Relaxed structures from a DFT study of these cases:
- bis(ethylbenzene)molybdenum adsorbed on a full inhibitor layer of (dimethylamino)trimethylsilane (bound by SiMe3(NMe2) → SiC5H14N* + ½ H2; 2.0 per nm²) on bare Mo(110)
- the reaction Mo(PhEt)2 → C16H19Mo* + H* (by C-H scission; Mo(PhEt)2 = bis(ethylbenzene)molybdenum) at a full inhibitor layer of (dimethylamino)trimethylsilane (bound by SiMe3(NMe2) → SiC5H14N* + ½ H2; 2.0 per nm²) on bare Mo(110)
- bis(ethylbenzene)molybdenum adsorbed on a full inhibitor layer of (dimethylamino)trimethylsilane (bound by SiMe3(NMe2) → SiC5H14N* + ½ H2; 2.0 per nm²), less one molecule per cell, on bare Mo(110)
- the reaction Mo(PhEt)2 → C16H19Mo* + H* (by C-H scission; Mo(PhEt)2 = bis(ethylbenzene)molybdenum) at a full inhibitor layer of (dimethylamino)trimethylsilane (bound by SiMe3(NMe2) → SiC5H14N* + ½ H2; 2.0 per nm²), less one molecule per cell, on bare Mo(110)

They can include metastable forms and reference structures, such as a clean host or a free molecule. Learned potentials proposed many of the starting structures, and made any amorphous part.

A slab (C26H48Mo89N2Si2), relaxed in r2SCAN+rVV10 with the first 44 atoms held:
167
Lattice="12.9631 0 0 -6.1003 11.8623 0 0 0 27.5" pbc="T T F"
Mo 6.482 0 6
Mo 9.15 0.539 6
Mo 11.819 1.078 6
Mo 1.525 1.618 6
Mo 4.194 2.157 6
Mo 6.863 2.696 6
Mo 9.532 3.235 6
Mo -0.762 3.774 6
Mo 1.906 4.314 6
Mo 4.575 4.853 6
Mo 7.244 5.392 6
Mo -3.05 5.931 6
Mo -0.381 6.47 6
Mo 2.288 7.01 6
Mo 4.957 7.549 6
Mo 7.625 8.088 6
Mo -2.669 8.627 6
Mo 0 9.166 6
Mo 2.669 9.706 6
Mo 5.338 10.245 6
Mo -4.957 10.784 6
Mo -2.288 11.323 6
Mo 0 0 8.223
Mo 2.669 0.539 8.223
Mo 5.338 1.078 8.223
Mo 8.007 1.618 8.223
Mo 10.676 2.157 8.223
Mo 0.381 2.696 8.223
Mo 3.05 3.235 8.223
Mo 5.719 3.774 8.223
Mo 8.388 4.314 8.223
Mo -1.906 4.853 8.223
Mo 0.763 5.392 8.223
Mo 3.431 5.931 8.223
Mo 6.1 6.47 8.223
Mo 8.769 7.01 8.223
Mo -1.525 7.549 8.223
Mo 1.144 8.088 8.223
Mo 3.813 8.627 8.223
Mo 6.482 9.166 8.223
Mo -3.813 9.706 8.223
Mo -1.144 10.245 8.223
Mo 1.525 10.784 8.223
Mo 4.194 11.323 8.223
Mo 6.478 0.005 10.447
Mo -0.743 3.777 10.425
Mo 4.588 4.832 10.425
Mo 4.959 7.529 10.445
Mo 7.611 8.108 10.419
Mo -0.019 9.178 10.422
Mo 9.153 0.549 10.463
Mo 11.811 1.077 10.459
Mo 1.527 1.617 10.464
Mo 4.165 2.122 10.482
Mo 6.884 2.71 10.478
Mo 9.539 3.247 10.48
Mo 1.914 4.316 10.49
Mo 7.255 5.395 10.485
Mo 9.895 5.912 10.457
Mo -0.375 6.468 10.472
Mo 2.291 7.008 10.467
Mo -2.674 8.611 10.459
Mo 2.657 9.718 10.455
Mo 5.317 10.247 10.459
Mo -4.937 10.793 10.479
Mo -2.303 11.311 10.46
Mo -1.149 10.252 12.538
Mo 5.332 1.078 12.563
Mo 8.031 1.623 12.574
Mo 10.713 2.143 12.596
Mo 0.376 2.648 12.602
Mo 3.087 3.243 12.603
Mo 5.693 3.774 12.568
Mo -1.948 4.844 12.583
Mo 6.081 6.453 12.551
Mo 8.787 6.959 12.592
Mo -1.471 7.602 12.563
Mo 1.141 8.124 12.637
Mo 6.484 9.181 12.592
Mo -3.824 9.651 12.601
Mo 1.491 10.78 12.554
Mo 6.828 11.808 12.582
Mo 3.442 5.918 12.671
Mo 3.813 8.666 12.702
Mo 4.214 11.301 12.65
Mo 2.657 0.505 12.844
Mo 0.766 5.441 12.757
Mo 8.395 4.316 12.856
C 1.954 2.258 14.356
C 9.639 5.645 14.354
H 0.06 4.916 14.546
H -2.201 5.514 14.512
H -3.479 6.769 14.526
C 5.084 8.74 14.502
H 0.936 2.737 14.566
H 2.681 3.084 14.629
Mo 2.325 6.954 14.707
H 6.132 9.109 14.688
C 4.013 9.727 14.661
H 4.356 10.779 14.833
H 7.448 1.556 14.903
H 5.706 3.17 14.935
H 5.553 6.637 14.866
H 1.637 10.966 14.877
C 4.771 7.392 15.015
H -3.268 9.417 15.003
H -0.85 7.252 15.094
H -1.26 10.675 15.112
N 7.753 3.624 15.209
C 0.643 5.662 15.224
N -3.195 11.513 15.24
H 9.134 2.012 15.301
H -4.844 10.193 15.314
H 4.817 0.562 15.378
H 6.037 4.85 15.429
H 12.657 0.167 15.525
C 8.088 2.231 15.513
C 2.849 9.28 15.463
C 6.345 3.818 15.569
C -3.786 10.213 15.571
C -1.782 11.487 15.639
C 1.741 10.263 15.729
Si 2.006 1.082 15.79
Si 8.908 4.84 15.842
C -0.14 6.759 15.755
H 0.788 9.737 15.814
H 2.205 4.289 15.907
H 10.86 3.363 16.162
C 1.575 5.117 16.19
C 4.002 7.262 16.211
C 0.29 0.604 16.334
H 7.317 6.702 16.267
C 3.028 8.26 16.436
H 7.871 1.991 16.562
H 6.153 3.525 16.614
H -3.667 9.97 16.639
H -0.232 1.507 16.666
H -1.716 8.512 16.714
H -1.678 11.308 16.721
C 10.25 3.989 16.821
C 7.995 6.099 16.876
H 4.142 6.436 16.896
H 2.915 11.674 16.904
H 3.854 2.293 16.968
C 1.992 11.095 16.988
C -0.158 7.126 17.099
H -2.05 4.748 17.248
H -5.789 11.763 17.171
H 1.166 11.788 17.168
C 2.902 1.839 17.253
H 8.728 6.783 17.314
H 2.353 8.181 17.283
C 1.527 5.474 17.544
C -1.05 8.253 17.542
H 9.872 3.367 17.636
H 2.275 2.62 17.69
H 7.421 5.657 17.695
H -0.437 9.146 17.726
H 2.084 10.448 17.863
H 3.1 1.1 18.034
C 0.666 6.451 18.015
H 2.206 4.98 18.232
H -2.443 7.032 18.678
C -1.867 7.952 18.797
H -2.563 8.765 19.01
H 0.649 6.707 19.067
H -1.23 7.828 19.674

A slab (C26H48Mo89N2Si2), relaxed in r2SCAN+rVV10 with the first 44 atoms held:
167
Lattice="12.9631 0 0 -6.1003 11.8623 0 0 0 27.5" pbc="T T F"
Mo 6.482 0 6
Mo 9.15 0.539 6
Mo 11.819 1.078 6
Mo 1.525 1.618 6
Mo 4.194 2.157 6
Mo 6.863 2.696 6
Mo 9.532 3.235 6
Mo -0.762 3.774 6
Mo 1.906 4.314 6
Mo 4.575 4.853 6
Mo 7.244 5.392 6
Mo -3.05 5.931 6
Mo -0.381 6.47 6
Mo 2.288 7.01 6
Mo 4.957 7.549 6
Mo 7.625 8.088 6
Mo -2.669 8.627 6
Mo 0 9.166 6
Mo 2.669 9.706 6
Mo 5.338 10.245 6
Mo -4.957 10.784 6
Mo -2.288 11.323 6
Mo 0 0 8.223
Mo 2.669 0.539 8.223
Mo 5.338 1.078 8.223
Mo 8.007 1.618 8.223
Mo 10.676 2.157 8.223
Mo 0.381 2.696 8.223
Mo 3.05 3.235 8.223
Mo 5.719 3.774 8.223
Mo 8.388 4.314 8.223
Mo -1.906 4.853 8.223
Mo 0.763 5.392 8.223
Mo 3.431 5.931 8.223
Mo 6.1 6.47 8.223
Mo 8.769 7.01 8.223
Mo -1.525 7.549 8.223
Mo 1.144 8.088 8.223
Mo 3.813 8.627 8.223
Mo 6.482 9.166 8.223
Mo -3.813 9.706 8.223
Mo -1.144 10.245 8.223
Mo 1.525 10.784 8.223
Mo 4.194 11.323 8.223
Mo 6.48 0.006 10.444
Mo -0.742 3.785 10.436
Mo 4.585 4.834 10.422
Mo 4.958 7.532 10.445
Mo 7.614 8.104 10.421
Mo -0.017 9.176 10.418
Mo 9.157 0.549 10.457
Mo 11.813 1.077 10.458
Mo 1.525 1.614 10.458
Mo 4.162 2.12 10.479
Mo 6.882 2.71 10.473
Mo 9.536 3.247 10.483
Mo 1.919 4.309 10.483
Mo 7.252 5.395 10.483
Mo 9.892 5.91 10.461
Mo -0.379 6.467 10.479
Mo 2.288 7.001 10.481
Mo -2.676 8.61 10.459
Mo 2.658 9.718 10.455
Mo 5.321 10.246 10.457
Mo -4.933 10.792 10.481
Mo -2.301 11.307 10.454
Mo -1.142 10.251 12.526
Mo 5.328 1.073 12.552
Mo 8.021 1.61 12.57
Mo 10.695 2.114 12.592
Mo 0.372 2.637 12.619
Mo 3.079 3.248 12.598
Mo 5.691 3.773 12.561
Mo -1.991 4.844 12.626
Mo 6.08 6.457 12.553
Mo 8.786 6.947 12.596
Mo -1.469 7.595 12.559
Mo 1.153 8.152 12.633
Mo 6.496 9.183 12.591
Mo -3.816 9.652 12.6
Mo 1.498 10.78 12.557
Mo 6.833 11.806 12.584
Mo 3.447 5.92 12.664
Mo 3.832 8.678 12.714
Mo 4.212 11.294 12.652
Mo 2.659 0.509 12.834
Mo 8.384 4.304 12.867
Mo 0.732 5.454 12.854
H -0.449 4.14 13.606
C 1.974 2.223 14.355
C 9.561 5.646 14.42
C 5.131 8.74 14.501
H 0.966 2.714 14.569
H 2.709 3.036 14.641
H -2.282 5.561 14.584
H 9.35 6.759 14.582
Mo 2.369 7.027 14.677
H 6.186 9.096 14.683
C 4.071 9.734 14.681
H 7.403 1.479 14.824
H 5.674 3.097 14.776
H 5.588 6.629 14.839
H 4.427 10.784 14.835
C 0.619 5.813 15.047
C 4.806 7.387 14.994
H -0.663 7.591 14.966
H -2.993 9.437 15.046
H 1.721 10.997 14.96
H -1.111 10.893 15.095
N 7.708 3.545 15.154
H -4.647 10.074 15.236
N -3.122 11.533 15.217
H 9.082 1.929 15.273
H 5.982 4.768 15.342
H 4.788 0.763 15.366
H 6.607 11.815 15.398
C 8.031 2.15 15.454
C 6.286 3.732 15.456
C 2.925 9.301 15.509
C -0.071 6.94 15.617
C -3.611 10.195 15.559
C -1.716 11.641 15.624
H 1.966 4.239 15.731
Si 1.977 1.029 15.77
C 1.839 10.297 15.81
Si 8.835 4.754 15.864
H 0.884 9.781 15.923
C 1.367 5.082 16.035
H 10.822 3.303 16.085
C 0.269 0.444 16.224
C 4.04 7.241 16.194
H -0.333 1.311 16.515
H 7.781 1.9 16.493
H 6.04 3.396 16.475
H 7.278 6.611 16.465
C 3.096 8.255 16.457
H -3.547 9.997 16.637
H -1.069 9.116 16.704
H -1.6 11.479 16.707
C 10.204 3.88 16.781
H 4.159 6.388 16.851
C 7.826 5.838 17.01
C -0.137 7.221 16.993
H 3.05 11.7 16.959
H 3.68 2.312 17.09
H -2.903 7.547 17.101
C 2.138 11.109 17.073
H -5.799 11.617 17.072
H -2.108 4.634 17.236
C 2.743 1.791 17.303
H 2.425 8.167 17.306
H 1.314 11.786 17.308
C 1.3 5.351 17.404
C -0.955 8.373 17.497
H 9.851 3.212 17.57
H 7.1 5.255 17.582
H 2.043 2.519 17.719
H 8.476 6.336 17.729
C 0.54 6.404 17.896
H 2.277 10.444 17.928
C -2.337 7.916 17.958
H 2.938 1.044 18.078
H 1.874 4.735 18.089
H -0.429 8.861 18.324
H -2.903 8.729 18.417
H -2.256 7.105 18.685
H 0.499 6.613 18.96
